Relaxed structures from a DFT study of these cases:
- an O vacancy with added 2 H near the interface of amorphous Al2O3 on amorphous InGa3Zn2O8
- an O vacancy near the interface of amorphous Al2O3 on amorphous InGa3Zn2O8

They can include metastable forms and reference structures, such as a clean host or a free molecule. Learned potentials proposed many of the starting structures, and made any amorphous part.

A periodic cell (Al52Ga30H2In10O157Zn20, charge +2), relaxed in r2SCAN:
271
Lattice="11 0 0 0 11 0 0 0 25.3497" pbc="T T T"
Ga 8.344 3.855 0.202
O 7.833 9.362 0.213
O 0.275 9.89 0.271
In 2.517 3.895 0.391
Zn 7.49 0.303 0.651
Zn 3.603 0.667 0.664
O 5.592 7.194 0.755
Ga 5.536 5.227 0.947
Ga 9.565 9.085 0.889
Ga 3.415 7.321 1.014
O 8.906 5.425 1.145
O 5.781 3.184 1.201
O 3.673 5.448 1.174
In 10.925 6.175 1.178
O 1.489 7.7 1.212
O 9.009 2.785 1.577
O 0.39 0.982 1.727
O 2.971 2.291 1.658
Zn 10.955 2.869 1.653
O 3.297 10.107 1.744
Zn 1.45 9.692 1.87
O 8.978 10.525 2.106
O 6.266 0.35 2.171
O 0.728 4.501 2.332
O 9.84 7.77 2.294
Ga 6.034 2.092 2.612
Zn 8.264 6.375 2.735
O 5.991 5.487 2.799
O 3.9 7.803 2.81
Ga 10.29 0.371 3.078
O 7.247 7.967 3.123
Zn 8.725 3.651 3.22
Ga 5.603 7.263 3.323
Ga 2.788 1.978 3.426
In 7.277 9.989 3.416
Ga 3.851 9.86 3.464
O 0.372 9.829 3.579
Zn 4.713 4.54 3.84
O 4.616 2.503 3.852
O 7.267 2.479 3.941
Ga 10.664 8.102 3.903
Ga 1.25 4.82 4.056
O 0.904 6.746 4.065
O 2.855 0.336 4.157
O 10 1.811 4.215
O 8.738 5.211 4.284
Zn 2.789 7.151 4.368
O 5.424 9.782 4.4
O 1.723 2.932 4.559
O 3.081 5.203 4.68
O 8.599 10.675 4.907
O 2.978 8.917 5.102
Zn 1.584 10.304 5.107
Ga 8.3 1.513 5.177
O 5.196 7.224 5.185
Ga 5.433 2.4 5.554
O 5.81 4.236 5.576
O 9.974 8.04 5.6
Zn 10.79 2.824 5.732
O 0.507 4.675 5.819
Ga 4.684 8.871 5.984
In 7.791 4.741 6.085
O 6.658 1.181 6.163
Zn 10.86 6.405 6.299
O 8.861 2.88 6.396
Zn 4.87 5.848 6.402
In 2.439 3.871 6.492
In 9.104 9.619 6.648
O 0.548 10.345 6.697
O 4.009 2.43 6.756
O 4.66 10.407 7.077
O 7.123 9.051 7.261
O 0.967 2.491 7.425
O 9.155 5.861 7.38
H 8.665 6.691 7.472
O 1.233 7.104 7.481
Ga 6.476 10.796 7.459
Zn 1.568 0.651 7.665
O 3.568 5.167 7.739
O 6.376 5.728 7.772
O 4.279 7.975 7.803
Ga 0.825 8.819 7.779
O 8.632 0.288 7.994
Ga 4.442 1.825 8.432
In 7.844 2.443 8.438
O 10.081 9.002 8.53
Zn 2.796 6.851 8.655
Ga 3.928 9.725 8.717
O 6.066 1.064 8.803
In 6.209 7.721 8.828
O 3.105 0.685 8.866
Ga 5.116 4.833 8.876
O 2.087 9.4 8.93
Ga 0.339 2.736 9.177
Zn 9.129 5.216 9.298
O 0.175 0.869 9.646
O 9.629 3.315 9.552
Ga 9.531 10.876 9.628
O 4.505 3.241 9.652
O 5.517 9.559 9.742
O 7.994 7.079 9.834
O 1.608 3.877 9.908
O 4.997 6.25 10.021
Ga 9.64 7.947 10.013
O 10.441 6.335 10.249
Zn 1.851 0.012 10.302
Zn 6.315 0.161 10.608
O 8.226 0.896 10.57
O 2.395 6.931 10.719
Ga 3.097 3.243 10.871
O 9.804 9.505 11.019
In 0.963 5.395 11.274
O 2.997 9.836 11.287
O 2.416 1.659 11.516
In 9.266 2.32 11.673
Ga 4.237 6.471 11.71
Zn 7.609 6.527 11.711
O 5.316 1.072 12.022
O 3.463 4.661 12.024
Ga 2.189 8.389 11.976
O 10.681 3.781 12.124
O 8.269 4.714 12.143
H 9.264 4.713 12.091
O 5.912 7.097 12.363
Zn 3.758 0.104 12.526
O 10.377 0.949 12.86
Ga 1.168 1.358 12.891
O 8.401 7.948 12.923
Ga 9.821 9.158 12.881
O 0.585 8.33 12.975
O 3.415 7.527 13.076
O 0.793 5.653 13.341
Ga 6.206 1.889 13.37
O 8.075 2.166 13.523
O 6.047 3.728 13.529
O 2.079 10.921 13.55
Ga 6.65 8.345 13.56
Zn 4.172 4.207 13.745
Al 7.831 4.136 13.844
O 6.498 10.142 13.778
Al 0.145 4.101 13.899
O 1.325 2.77 13.969
Al 0.753 7.099 14.299
O 9.703 10.024 14.497
Ga 9.472 0.926 14.644
O 9.503 4.083 14.611
O 7.482 5.658 14.772
Al 3.759 7.551 14.897
O 4.216 5.746 15.008
O 5.529 1.447 15.089
O 5.788 7.665 15.121
O 3.482 9.333 15.173
Al 2.112 10.46 15.236
O 10.344 7.289 15.301
Al 6.448 10.909 15.34
O 2.105 6.876 15.355
O 3.308 3.469 15.458
Al 5.882 5.848 15.644
Al 8.785 6.51 15.724
Al 1.507 2.551 15.783
O 0.841 4.321 15.779
Al 2.543 5.167 15.839
O 8.052 0.445 15.897
O 10.557 1.947 15.863
O 2.332 1.006 16.026
Al 10.002 8.989 15.998
O 0.735 9.652 16.044
O 8.314 8.23 16.11
Al 4.796 2.746 16.163
Al 9.815 3.592 16.396
O 5.851 4.163 16.443
O 5.803 9.839 16.556
Al 6.663 8.251 16.768
Al 4.153 9.367 16.843
O 9.027 5.213 16.935
O 8.132 2.907 16.959
O 4.118 7.644 17.047
O 6.735 6.4 17.19
Al 7.353 4.46 17.374
Al 8.022 1.247 17.492
O 2.643 5.299 17.59
O 2.937 10.246 17.623
O 4.38 1.986 17.653
O 1.617 2.615 17.743
Al 1.203 9.644 17.789
Al 2.75 1.075 17.909
O 10.266 9.142 18.082
O 10.396 3.499 18.182
Al 2.921 6.97 18.151
O 1.48 7.98 18.249
O 6.604 0.645 18.339
Al 1.288 4.357 18.374
O 9.446 0.845 18.457
Al 0.002 1.836 18.527
O 6.946 8.562 18.495
O 0.976 0.251 18.564
O 0.211 5.751 18.582
Al 9.549 5.084 18.956
Al 7.337 6.857 18.96
Al 10.838 7.453 18.967
O 7.588 4.807 19.093
O 9.085 6.89 19.093
Al 5.209 1.585 19.207
Al 9.541 10.281 19.33
Al 6.456 10.079 19.42
O 4.774 9.377 19.59
O 3.465 0.974 19.657
O 3.534 6.804 19.775
O 6.042 2.925 20.13
O 1.982 4.262 20.077
O 6.036 6.462 20.104
O 0.557 1.928 20.235
O 8.057 10.15 20.227
Al 1.076 0.179 20.466
Al 6.219 4.715 20.53
O 5.768 0.472 20.621
Al 4.971 7.859 20.607
O 2.189 9.767 20.577
O 9.875 4.713 20.672
O 0.27 7.509 20.685
Al 3.868 10.505 20.659
Al 3.029 5.514 20.842
O 10.537 10.334 20.751
Al 1.398 3.042 21.246
O 4.456 4.617 21.4
Al 6.652 1.82 21.477
Al 0.131 5.835 21.548
Al 1.812 8.169 21.527
O 6.322 8.666 21.535
O 1.885 6.268 21.944
O 3.674 8.21 21.876
Al 7.702 9.605 21.88
O 8.333 2.354 21.951
O 7.264 4.887 22.029
Al 8.946 4.215 22.129
O 1.084 0.428 22.265
O 2.771 2.451 22.252
O 0.508 3.999 22.388
O 3.994 10.936 22.475
Al 10.711 10.188 22.575
Al 4.213 3.393 22.656
O 9.181 9.065 22.705
O 7.19 0.121 22.846
O 5.701 2.458 22.841
O 9.854 6.027 22.775
Al 2.564 0.824 23.036
O 0.905 8.847 23.033
Al 6.639 5.765 23.441
Al 8.538 1.391 23.452
O 5.07 6.403 23.459
Al 9.303 7.477 23.527
Al 4.261 7.914 23.484
Al 5.457 10.804 23.508
O 10.027 0.483 23.872
O 9.32 3.736 23.923
O 7.637 7.115 24.032
Al 0.083 3.964 24.054
O 5.442 9.142 24.128
O 4.103 3.489 24.419
O 2.162 0.538 24.692
O 2.942 8.014 24.655
Al 5.753 2.601 24.757
O 6.679 4.574 24.819
Al 1.121 8.391 24.772
O 5.19 0.857 24.904
O 7.579 1.935 24.858
O 0.961 5.164 24.986
O 10.324 7.704 24.971
O 0.581 2.598 25.063
Al 6.62 8.185 25.056
Al 0.45 0.748 25.205

A periodic cell (Al52Ga30H2In10O157Zn20, charge +3, net moment 1 μB), relaxed in r2SCAN:
271
Lattice="11 0 0 0 11 0 0 0 25.3497" pbc="T T T"
Ga 8.329 3.851 0.207
O 7.833 9.344 0.197
O 0.288 9.872 0.262
In 2.543 3.886 0.389
Zn 7.472 0.284 0.588
Zn 3.596 0.654 0.679
O 5.577 7.185 0.675
Ga 9.577 9.072 0.876
Ga 5.548 5.231 0.955
Ga 3.443 7.326 1.008
O 8.925 5.43 1.061
O 5.814 3.196 1.193
O 3.687 5.446 1.156
In 10.956 6.165 1.168
O 1.514 7.691 1.194
O 9.09 2.761 1.498
Zn 0.044 2.847 1.649
O 0.42 0.954 1.729
O 3.001 2.29 1.679
O 3.311 10.072 1.736
Zn 1.455 9.678 1.883
O 9.016 10.503 2.083
O 6.326 0.382 2.17
O 9.883 7.755 2.286
O 0.745 4.504 2.351
Ga 6.087 2.118 2.619
Zn 8.281 6.373 2.659
O 6.001 5.509 2.807
O 3.921 7.775 2.824
Ga 10.321 0.331 3.09
O 7.27 7.949 3.097
Zn 8.885 3.585 3.164
Ga 5.624 7.281 3.392
In 7.311 9.977 3.383
Ga 2.84 1.978 3.455
Ga 3.837 9.838 3.47
O 0.422 9.821 3.616
O 4.676 2.511 3.883
O 7.353 2.528 3.917
Zn 4.739 4.55 3.861
Ga 10.702 8.095 3.907
Ga 1.268 4.812 4.086
O 8.889 5.198 4.143
O 0.94 6.739 4.13
O 2.868 0.326 4.157
O 10.052 1.826 4.192
O 5.45 9.73 4.346
Zn 2.832 7.147 4.421
O 1.756 2.924 4.582
O 3.11 5.19 4.703
O 8.677 10.672 4.842
Ga 8.341 1.495 5.127
O 3.003 8.936 5.123
O 5.22 7.22 5.245
Zn 1.62 10.372 5.23
Ga 5.494 2.403 5.588
O 5.931 4.247 5.592
O 9.989 8.016 5.597
Zn 10.953 2.689 5.758
O 0.519 4.648 5.86
In 7.949 4.697 5.894
Ga 4.729 8.923 5.983
O 6.734 1.173 6.144
Zn 10.964 6.431 6.309
O 8.938 2.84 6.402
Zn 4.985 5.801 6.444
In 2.452 3.887 6.547
In 9.178 9.635 6.611
O 4.091 2.537 6.799
O 0.514 10.403 6.767
O 4.701 10.528 7.011
O 7.156 9.039 7.143
H 8.649 6.782 7.188
O 9.099 5.925 7.254
O 1.08 2.441 7.507
Ga 6.51 10.787 7.54
O 1.225 7.168 7.589
O 3.537 5.278 7.729
O 4.297 8.108 7.813
Ga 0.854 8.894 7.836
O 8.619 0.216 7.992
O 6.352 5.674 7.964
Zn 1.514 0.539 8.33
In 8.114 2.276 8.341
Ga 4.524 1.991 8.476
O 10.105 9.094 8.612
O 6.224 1.362 8.727
Zn 2.827 6.986 8.73
Ga 3.973 9.877 8.652
In 6.231 7.789 8.753
O 2.13 9.639 8.896
Ga 4.95 5.016 8.985
Ga 0.277 2.896 9.148
O 3.415 0.749 9.172
Zn 9.047 5.406 9.194
O 9.524 3.515 9.375
O 5.759 9.82 9.451
Ga 9.621 10.887 9.635
O 0.068 1.072 9.657
O 4.46 3.395 9.725
O 7.938 7.161 9.842
O 1.51 4.082 9.89
O 4.787 6.51 10.019
Ga 9.584 8.035 10.057
O 10.348 6.417 10.259
Zn 6.461 0.317 10.524
O 8.301 1.042 10.45
O 2.275 7.159 10.788
Ga 2.969 3.453 10.868
O 9.68 9.574 11.082
Zn 3.557 0.501 11.155
In 0.893 5.586 11.301
O 3.566 9.652 11.52
O 2.356 1.9 11.575
In 9.275 2.329 11.717
Zn 7.535 6.546 11.684
Ga 4.115 6.647 11.759
O 5.354 1.002 11.938
H 9.159 4.727 12.041
O 3.392 4.833 12.023
O 10.583 3.872 12.076
O 8.163 4.736 12.124
Ga 2.155 8.619 12.099
O 5.854 7.127 12.393
O 10.306 0.927 12.89
Ga 1.154 1.25 12.866
Ga 9.794 9.175 12.917
O 8.387 7.925 12.953
O 0.505 8.3 12.965
O 3.314 7.564 13.199
Ga 6.096 1.903 13.324
Zn 4.35 9.893 13.281
O 0.798 5.634 13.379
O 1.893 10.697 13.425
O 7.976 2.169 13.491
O 5.948 3.732 13.521
Zn 4.097 4.287 13.716
Ga 6.695 8.202 13.672
Al 7.751 4.122 13.814
O 1.18 2.701 13.935
Al 0.077 4.088 13.857
O 6.25 10.012 13.851
Al 0.744 7.1 14.316
O 9.603 10.004 14.538
O 9.434 4.074 14.589
Ga 9.404 0.905 14.655
O 7.416 5.639 14.765
O 5.421 1.406 15.032
O 3.526 9.388 14.984
O 4.146 5.754 15.074
Al 3.71 7.592 15.091
O 5.755 7.614 15.191
Al 2.102 10.409 15.184
O 10.305 7.252 15.287
O 3.232 3.455 15.396
O 2.037 6.88 15.45
Al 6.296 10.881 15.42
Al 1.419 2.519 15.726
Al 5.825 5.794 15.669
Al 8.766 6.448 15.688
O 0.766 4.286 15.76
Al 2.468 5.133 15.818
O 7.927 0.427 15.87
O 2.263 0.99 15.921
O 10.477 1.915 15.877
Al 9.962 8.94 16.002
O 0.713 9.573 15.985
Al 4.713 2.722 16.11
O 8.265 8.164 16.087
Al 9.763 3.567 16.377
O 5.804 4.105 16.428
O 5.72 9.769 16.635
Al 6.642 8.199 16.773
O 8.972 5.181 16.931
O 8.091 2.873 16.963
O 3.99 7.681 17.069
O 6.658 6.339 17.226
Al 7.299 4.411 17.378
Al 7.962 1.209 17.485
O 2.864 10.235 17.473
O 4.344 1.934 17.603
O 2.59 5.228 17.57
Al 4.291 9.331 17.574
O 1.57 2.568 17.694
Al 1.155 9.613 17.718
Al 2.699 1.053 17.829
O 10.206 9.113 18.029
Al 2.794 6.895 18.115
O 10.373 3.483 18.168
Al 1.222 4.308 18.348
O 1.427 7.982 18.284
O 6.568 0.584 18.351
O 9.417 0.826 18.409
O 0.926 0.203 18.52
Al 10.966 1.802 18.479
O 0.183 5.742 18.547
O 6.894 8.495 18.513
Al 9.525 5.058 18.929
Al 7.297 6.782 18.971
Al 10.786 7.431 18.974
O 7.555 4.755 19.099
O 9.043 6.855 19.095
Al 5.179 1.534 19.175
Al 9.55 10.284 19.296
O 4.651 9.344 19.369
Al 6.464 9.976 19.537
O 3.401 0.929 19.594
O 3.501 6.756 19.719
O 1.94 4.233 20.048
O 6.004 6.395 20.127
O 0.536 1.897 20.189
O 6.037 2.818 20.15
O 8.089 10.22 20.224
Al 1.078 0.153 20.421
Al 6.194 4.621 20.53
Al 4.912 7.779 20.522
O 5.639 0.369 20.58
O 9.877 4.701 20.644
O 2.193 9.744 20.558
O 0.23 7.47 20.693
O 10.555 10.282 20.715
Al 3.855 10.512 20.656
Al 3.009 5.465 20.809
Al 1.38 2.999 21.214
O 6.289 8.805 21.194
O 4.43 4.552 21.358
Al 6.654 1.67 21.522
Al 0.13 5.796 21.547
Al 1.785 8.156 21.502
O 3.692 8.214 21.807
O 8.336 2.342 21.908
O 1.891 6.257 21.916
Al 7.682 9.636 21.859
O 7.256 4.849 22.012
Al 8.931 4.191 22.065
O 1.063 0.423 22.228
O 2.753 2.424 22.229
O 0.514 3.976 22.364
Al 10.694 10.189 22.549
O 3.951 10.916 22.476
Al 4.204 3.347 22.636
O 7.068 0.117 22.733
O 9.15 9.056 22.685
O 5.685 2.412 22.834
O 9.844 5.95 22.8
Al 2.529 0.808 23.027
O 0.892 8.841 23.011
O 5.066 6.39 23.335
Al 6.628 5.745 23.409
Al 4.246 7.89 23.436
Al 8.752 1.699 23.522
Al 9.31 7.453 23.504
Al 5.422 10.808 23.494
O 10.054 0.52 23.878
O 9.342 3.558 23.877
Al 0.112 3.938 24.037
O 7.623 7.119 23.956
O 5.478 9.107 24.007
O 4.106 3.462 24.402
O 2.952 8.008 24.623
O 2.17 0.51 24.687
Al 5.75 2.574 24.745
O 7.568 1.942 24.838
O 6.691 4.583 24.797
Al 1.132 8.39 24.758
O 5.199 0.823 24.924
O 10.329 7.693 24.947
O 0.63 2.582 25.05
O 0.967 5.144 24.973
Al 6.626 8.181 25.008
Al 0.468 0.724 25.216

A periodic cell (Al52Ga30H2In10O157Zn20, charge +2), relaxed in r2SCAN:
271
Lattice="11 0 0 0 11 0 0 0 25.3497" pbc="T T T"
Ga 8.414 3.783 0.14
O 7.852 9.347 0.23
O 0.34 9.839 0.266
In 2.57 3.839 0.367
Zn 7.542 0.318 0.697
Zn 3.652 0.634 0.711
O 5.597 7.121 0.705
Ga 9.606 9.066 0.865
Ga 5.673 5.204 0.952
O 8.964 5.344 1.115
Ga 3.497 7.269 1.056
O 5.843 3.195 1.202
In 10.979 6.141 1.197
O 1.558 7.645 1.241
O 3.75 5.323 1.35
O 9.134 2.685 1.463
Zn 0.082 2.82 1.625
O 0.479 0.932 1.696
O 3.044 2.292 1.714
O 3.363 10.053 1.779
Zn 1.507 9.632 1.878
O 9.03 10.498 2.094
O 6.369 0.454 2.264
O 9.875 7.757 2.264
O 0.766 4.47 2.359
Zn 8.302 6.388 2.631
Ga 6.112 2.201 2.687
O 6.026 5.45 2.857
O 3.972 7.71 2.852
Ga 10.363 0.336 3.04
Zn 8.935 3.634 3.057
O 7.269 7.943 3.063
Zn 4.295 4.626 3.278
In 7.319 9.962 3.414
Ga 2.855 1.996 3.495
Ga 5.668 7.214 3.461
Ga 3.901 9.853 3.51
O 0.423 9.798 3.575
O 4.664 2.682 3.882
O 7.387 2.687 3.943
Ga 10.627 8.104 3.914
O 10.055 1.798 4.127
Ga 1.192 4.833 4.109
O 9.008 5.223 4.084
O 0.87 6.74 4.051
O 2.921 0.346 4.183
Zn 2.716 7.189 4.34
O 5.485 9.702 4.398
O 1.748 2.951 4.596
O 3.095 5.25 4.684
O 8.613 10.689 4.901
Ga 8.327 1.52 5.089
O 3.031 8.911 5.078
Zn 1.631 10.313 5.13
O 5.37 7.204 5.31
Ga 5.445 2.602 5.61
O 9.89 8.037 5.577
Zn 10.885 2.712 5.704
In 8.023 4.628 5.766
O 0.473 4.67 5.857
O 6.636 1.252 6.042
O 6.023 4.313 5.958
Ga 4.734 8.84 6.038
Zn 4.718 5.726 6.212
O 8.968 2.798 6.339
Zn 10.804 6.421 6.344
In 2.378 3.892 6.586
O 0.482 10.335 6.631
In 9.044 9.652 6.688
O 4.006 2.538 6.778
O 4.515 10.493 6.965
O 9.005 5.86 7.244
H 8.517 6.698 7.233
O 6.988 9.197 7.194
Ga 6.292 10.908 7.324
O 1.302 7.098 7.381
O 0.955 2.478 7.452
O 3.598 5.245 7.701
Ga 0.786 8.784 7.703
Zn 1.442 0.589 7.769
O 4.254 8.061 7.803
O 8.757 0.299 8.088
In 7.941 2.365 8.355
O 10.049 8.772 8.375
Ga 4.396 1.963 8.487
Ga 3.82 9.872 8.639
O 6.048 1.178 8.711
O 6.588 5.744 8.695
Zn 2.711 6.919 8.78
O 1.988 9.572 8.797
O 3.083 0.788 8.892
Ga 4.938 5.033 9.042
In 6.077 7.91 8.958
Zn 8.459 5.059 9.109
Ga 0.289 2.796 9.191
O 9.576 3.341 9.565
O 0.169 0.935 9.671
O 4.416 3.373 9.712
O 5.318 9.748 9.728
Ga 9.508 10.994 9.789
O 1.509 4.032 9.871
Ga 9.483 8.048 9.945
O 4.362 6.508 10.05
O 7.692 8.015 10.186
Zn 1.816 0.074 10.346
O 9.625 6.235 10.355
Zn 6.266 0.223 10.564
O 1.595 7.082 10.55
O 8.146 0.954 10.651
Ga 2.946 3.395 10.899
O 9.976 9.56 10.987
In 0.423 5.447 11.155
O 2.854 9.799 11.279
O 2.354 1.759 11.494
Zn 7.883 6.605 11.643
In 9.154 2.465 11.698
H 7.002 4.31 11.875
Ga 4.377 6.415 11.889
Ga 2.035 8.306 11.879
O 5.261 1.032 12.046
O 10.761 3.659 12.108
O 7.934 4.494 12.085
O 3.54 4.687 12.084
O 6.072 6.928 12.388
Zn 3.677 0.07 12.477
O 10.304 1.005 12.845
Ga 1.089 1.452 12.847
Ga 9.862 9.216 12.867
O 3.386 7.529 12.972
O 8.506 7.928 13.007
O 0.579 8.394 13.076
O 0.6 5.701 13.275
Ga 6.156 1.81 13.408
O 2.012 0.012 13.52
O 8.017 2.129 13.603
O 5.979 3.652 13.603
Ga 6.732 8.29 13.566
Zn 4.092 4.096 13.795
O 6.538 10.089 13.793
Al 0.129 4.106 13.862
Al 7.791 4.061 13.925
O 1.346 2.807 13.991
Al 0.68 7.092 14.304
O 9.7 10.047 14.499
Ga 9.45 0.937 14.632
O 9.492 4.046 14.585
O 7.474 5.616 14.793
Al 3.717 7.53 14.821
O 4.196 5.726 14.978
O 5.516 1.385 15.136
O 5.766 7.638 15.086
O 3.415 9.314 15.115
Al 2.048 10.467 15.171
O 2.084 6.835 15.284
O 10.334 7.285 15.385
Al 6.472 10.864 15.353
O 3.295 3.443 15.514
Al 5.856 5.825 15.634
Al 8.763 6.513 15.745
Al 1.495 2.528 15.793
O 0.819 4.319 15.804
Al 2.525 5.158 15.844
O 8.063 0.409 15.927
O 10.562 1.936 15.864
O 2.32 0.973 16.038
Al 9.974 9.001 15.996
O 0.716 9.656 16.049
O 8.271 8.237 16.091
Al 4.799 2.713 16.186
Al 9.843 3.588 16.386
O 5.84 4.144 16.457
O 5.771 9.813 16.549
Al 6.62 8.228 16.761
Al 4.11 9.356 16.764
O 8.141 2.892 16.943
O 9.033 5.198 16.932
O 4.109 7.638 17.019
O 6.731 6.384 17.18
Al 7.359 4.443 17.362
Al 8.039 1.237 17.497
O 2.645 5.305 17.588
O 2.955 10.214 17.649
O 4.378 1.963 17.678
O 1.621 2.594 17.754
Al 1.208 9.631 17.78
Al 2.754 1.042 17.915
O 10.266 9.13 18.099
O 10.399 3.481 18.188
Al 2.939 6.972 18.154
O 1.485 7.966 18.245
O 6.616 0.629 18.338
Al 1.301 4.343 18.368
O 9.451 0.837 18.488
Al 0.013 1.822 18.545
O 6.947 8.547 18.481
O 0.988 0.23 18.579
O 0.224 5.731 18.602
Al 7.348 6.847 18.947
Al 9.56 5.061 18.953
Al 10.848 7.439 18.967
O 7.6 4.784 19.084
O 9.094 6.868 19.091
Al 5.216 1.562 19.22
Al 9.554 10.264 19.349
Al 6.476 10.073 19.393
O 3.477 0.944 19.681
O 4.825 9.351 19.653
O 3.56 6.797 19.775
O 6.062 2.907 20.129
O 2.025 4.234 20.061
O 6.062 6.442 20.102
O 8.063 10.091 20.237
O 0.584 1.905 20.254
Al 1.103 0.154 20.477
Al 6.251 4.696 20.515
O 5.803 0.458 20.628
Al 5.011 7.832 20.643
O 2.213 9.737 20.593
O 9.897 4.681 20.67
O 0.285 7.491 20.689
Al 3.89 10.474 20.678
Al 3.06 5.493 20.826
O 10.554 10.324 20.772
Al 1.455 3.019 21.237
O 4.485 4.596 21.39
Al 6.674 1.805 21.468
Al 0.158 5.809 21.535
Al 1.843 8.136 21.526
O 6.356 8.575 21.631
O 8.358 2.304 21.945
O 1.913 6.244 21.926
O 3.699 8.178 21.898
Al 7.726 9.55 21.895
O 7.302 4.852 22.016
Al 8.976 4.162 22.112
O 1.127 0.392 22.287
O 2.815 2.427 22.265
O 0.577 3.992 22.371
O 4.041 10.907 22.491
Al 10.752 10.145 22.584
Al 4.255 3.38 22.652
O 9.22 9.027 22.718
O 5.734 2.431 22.846
O 9.899 5.99 22.783
O 7.225 0.064 22.872
Al 2.612 0.796 23.045
O 0.951 8.806 23.045
Al 8.567 1.325 23.44
Al 6.689 5.744 23.422
O 5.11 6.352 23.441
Al 9.35 7.439 23.533
Al 4.303 7.865 23.493
Al 5.493 10.768 23.535
O 10.067 0.441 23.885
O 9.394 3.681 23.883
Al 0.149 3.943 24.033
O 7.681 7.087 24.052
O 5.449 9.111 24.171
O 4.161 3.49 24.422
O 2.238 0.503 24.71
O 2.991 7.911 24.68
O 7.612 1.912 24.838
Al 5.8 2.576 24.754
O 6.751 4.542 24.792
Al 1.177 8.331 24.778
O 5.235 0.834 24.933
O 0.678 2.567 25.028
O 1.025 5.129 25.001
O 10.375 7.658 24.977
Al 6.653 8.161 25.059
Al 0.513 0.7 25.187
